Relaxed point defects in CrP3O9 (P-6c2)

Each is one defect in a periodic cell, named by the atoms that it adds and removes. Nearby atoms may have rearranged, and its site needn't be the most stable one. Unless it was free, the lattice is the bulk crystal's, which may come from another functional.

One Cr vacancy (Cr7O72P24, net moment 0.1 μB), relaxed in r2SCAN+U:
103
Lattice="6.5273 0 9.5515 0 0 -19.103 -13.0545 11.3055 -9.5515" pbc="T T T"
P -8.671 10.655 -21.559
O -10.258 10.782 -21.592
P -5.412 5.016 -21.492
O -8.45 9.077 -21.403
O -4.824 5.533 -20.23
O -3.94 7.252 -18.161
O -0.666 1.222 -18.007
O -7.398 9.693 -17.987
O -11.579 11.29 -17.862
O -4.074 4.437 -17.844
O -1.381 3.417 -16.929
P -0.486 2.113 -16.811
P -3.727 7.777 -16.78
O -9.405 10.724 -16.799
P -8.18 9.687 -16.746
P -10.98 10.633 -16.669
O -4.63 9.054 -16.575
O -8.928 8.296 -16.505
O 1.414 0.045 -15.79
O -4.033 6.848 -15.659
O -0.861 1.414 -15.528
O -7.417 9.914 -15.462
O -1.64 5.416 -15.394
O -4.18 4.158 -15.315
O -11.342 11.165 -15.312
Cr -6.55 11.286 -14.455
Cr -3.294 5.633 -14.329
O -2.558 7.207 -13.371
O 0.761 1.354 -13.255
O -5.677 9.897 -13.342
O -8.106 11.252 -13.261
O -4.907 5.767 -13.194
O -2.53 4.369 -13.053
O -1.005 2.691 -12.075
O 1.374 3.441 -12.062
O -10.204 10.817 -12.053
P 0.487 2.127 -12.005
P -5.403 4.996 -12.013
P -2.817 7.777 -12.014
P -4.973 9.797 -12.023
P -8.622 10.698 -11.979
P -1.693 4.103 -11.857
O -4.308 8.357 -11.919
O -8.374 9.124 -11.906
O -0.46 5.112 -11.811
O 4.951 0.093 -10.874
O -2.552 6.889 -10.85
O -5.767 10 -10.778
O 0.727 1.464 -10.691
O -4.876 5.371 -10.669
O -2.381 4.098 -10.535
Cr -3.255 5.572 -9.555
O -10.873 10.969 -8.718
O -4 7.108 -8.543
O -7.53 9.949 -8.479
O -0.857 1.399 -8.37
O -1.622 5.581 -8.417
O -4 4.288 -8.287
O 0.976 2.737 -7.283
P -10.857 10.612 -7.283
P -3.866 7.747 -7.202
O -4.747 9.066 -7.214
P -0.491 2.132 -7.125
O -1.413 3.422 -7.05
P 1.642 4.165 -7.08
P -1.195 5.008 -7.107
P -8.099 9.775 -7.109
O 0.384 5.147 -7.024
O -8.76 8.328 -7.05
O -9.32 10.734 -6.783
O -4.265 6.936 -6.018
O -7.14 9.887 -5.967
O -1.774 5.604 -5.872
O -0.602 1.414 -5.819
O -4.216 4.191 -5.754
Cr -3.409 5.701 -4.764
Cr -6.494 11.221 -4.693
O -2.694 7.276 -3.789
O -8.204 11.088 -3.831
O -5.036 5.706 -3.657
O -2.615 4.467 -3.485
O -5.752 9.797 -3.548
O 0.652 1.119 -3.259
O 1.295 3.448 -2.788
O -1.094 2.753 -2.596
O -0.457 5.17 -2.409
P -2.768 7.83 -2.408
P 0.384 2.214 -2.271
P -1.714 4.185 -2.338
P -4.907 9.842 -2.302
O -4.227 8.426 -2.119
O -2.393 6.946 -1.275
O 4.88 0.043 -1.169
O -5.709 10.201 -1.08
O -2.33 4.211 -0.976
O 0.649 2.101 -0.813
Cr 6.455 0.029 -0.001
Cr -3.218 5.679 -0.001
O -1.642 5.725 1.174
O 0.987 2.681 2.359
P -1.148 4.991 2.371
O 0.429 5.113 2.362
P 1.664 4.113 2.456
